Relaxed point defects in Ta3Pd16Nb7 (Pmmm)

Each is one defect in a periodic cell, named by the atoms that it adds and removes. Nearby atoms may have rearranged, and its site needn't be the most stable one. Unless it was free, the lattice is the bulk crystal's, which may come from another functional.

One interstitial C atom (CNb28Pd64Ta12), relaxed in r2SCAN with the lattice free:
105
Lattice="5.7683 0.0001 37.1164 0 -3.856 37.1164 0 -0.0002 -74.2328" pbc="T T T"
Pd 0.002 -0.008 -71.211
Nb 0.002 -0.002 -68.335
Pd 0.002 -0.001 -62.716
Nb 0.002 -0.003 -59.895
Pd 0.002 -0.003 -57.076
Pd 0.002 -0.003 -54.277
Pd 2.886 -0.003 -54.277
Nb 0.002 -0.003 -51.459
Nb 2.886 -0.003 -51.458
Pd 0.002 -0.005 -48.638
Pd 2.886 -0.002 -48.638
Pd 0.002 -0.006 -45.837
Pd 2.886 -0.002 -45.839
Pd 1.444 -1.931 -44.415
Nb 0.002 -0.003 -43.019
Nb 2.886 -0.003 -43.02
Pd 1.446 -1.931 -41.61
Pd 2.886 -0.003 -40.151
Ta 1.419 -1.931 -38.774
C 0.002 -1.931 -37.119
Ta 2.886 -0.003 -37.119
Ta 1.419 -1.931 -35.463
Pd 2.886 -0.003 -34.086
Pd 1.446 -1.931 -32.627
Nb 0.002 -0.003 -31.219
Nb 2.886 -0.003 -31.217
Pd 1.444 -1.931 -29.823
Pd 0.002 -3.855 -28.401
Pd 0.002 -0.006 -28.401
Pd 2.886 -0.002 -28.399
Nb 1.447 -1.931 -26.999
Nb 4.33 -1.931 -26.998
Pd 0.002 -0.005 -25.6
Pd 2.886 -0.002 -25.599
Pd 1.444 -1.931 -24.179
Pd 4.328 -1.931 -24.179
Nb 0.002 -0.003 -22.778
Nb 2.886 -0.003 -22.779
Pd 1.444 -1.931 -21.38
Pd 4.328 -1.931 -21.38
Pd 0.002 -0.003 -19.96
Pd 2.886 -0.003 -19.96
Nb 1.444 -1.931 -18.56
Nb 4.328 -1.931 -18.561
Pd 0.002 -0.003 -17.161
Pd 2.886 -0.003 -17.161
Pd 1.444 -1.931 -15.741
Pd 4.328 -1.931 -15.741
Nb 0.002 -0.002 -14.343
Nb 2.886 -0.003 -14.342
Pd 1.443 -1.931 -12.942
Pd 4.327 -1.931 -12.942
Pd 0.002 -0.001 -11.521
Pd 2.886 -0.003 -11.522
Nb 1.441 -1.931 -10.123
Nb 4.325 -1.931 -10.122
Pd 2.886 -0.003 -8.722
Pd 1.444 -1.931 -7.305
Pd 4.327 -1.931 -7.298
Nb 0.002 -0.002 -5.902
Nb 2.886 -0.003 -5.903
Pd 1.44 -1.931 -4.512
Pd 4.326 -1.931 -4.494
Pd 0.002 -3.853 -3.026
Pd 0.002 -0.008 -3.026
Pd 2.886 -0.003 -3.035
Ta 1.485 -1.931 -1.714
Ta 4.353 -1.931 -1.658
Ta 0.002 -3.648 -0.002
Ta 0.002 -0.213 -0.002
Ta 2.886 -0.002 -0.002
Ta 1.485 -1.931 1.709
Ta 4.353 -1.931 1.654
Pd 0.002 -3.853 3.022
Pd 2.886 -0.003 3.03
Pd 1.44 -1.931 4.507
Pd 4.326 -1.931 4.49
Nb 2.886 -0.003 5.899
Pd 1.444 -1.931 7.301
Pd 4.327 -1.931 7.294
Pd 2.886 -0.003 8.718
Nb 1.441 -1.931 10.118
Nb 4.325 -1.931 10.117
Pd 2.886 -0.003 11.517
Pd 1.443 -1.931 12.937
Pd 4.327 -1.931 12.938
Nb 2.886 -0.003 14.337
Pd 1.444 -1.931 15.736
Pd 4.328 -1.931 15.737
Pd 2.886 -0.003 17.156
Nb 1.444 -1.931 18.556
Nb 4.328 -1.931 18.556
Pd 1.444 -1.931 21.375
Pd 4.328 -1.931 21.375
Pd 1.444 -1.931 24.174
Pd 4.328 -1.931 24.175
Nb 1.447 -1.931 26.995
Nb 4.33 -1.931 26.994
Pd 0.002 -3.855 28.396
Pd 4.327 -1.931 29.811
Pd 4.332 -1.931 32.604
Ta 4.288 -1.931 35.403
Ta 4.288 -1.931 38.826
Pd 4.332 -1.931 41.624
Pd 4.327 -1.931 44.417
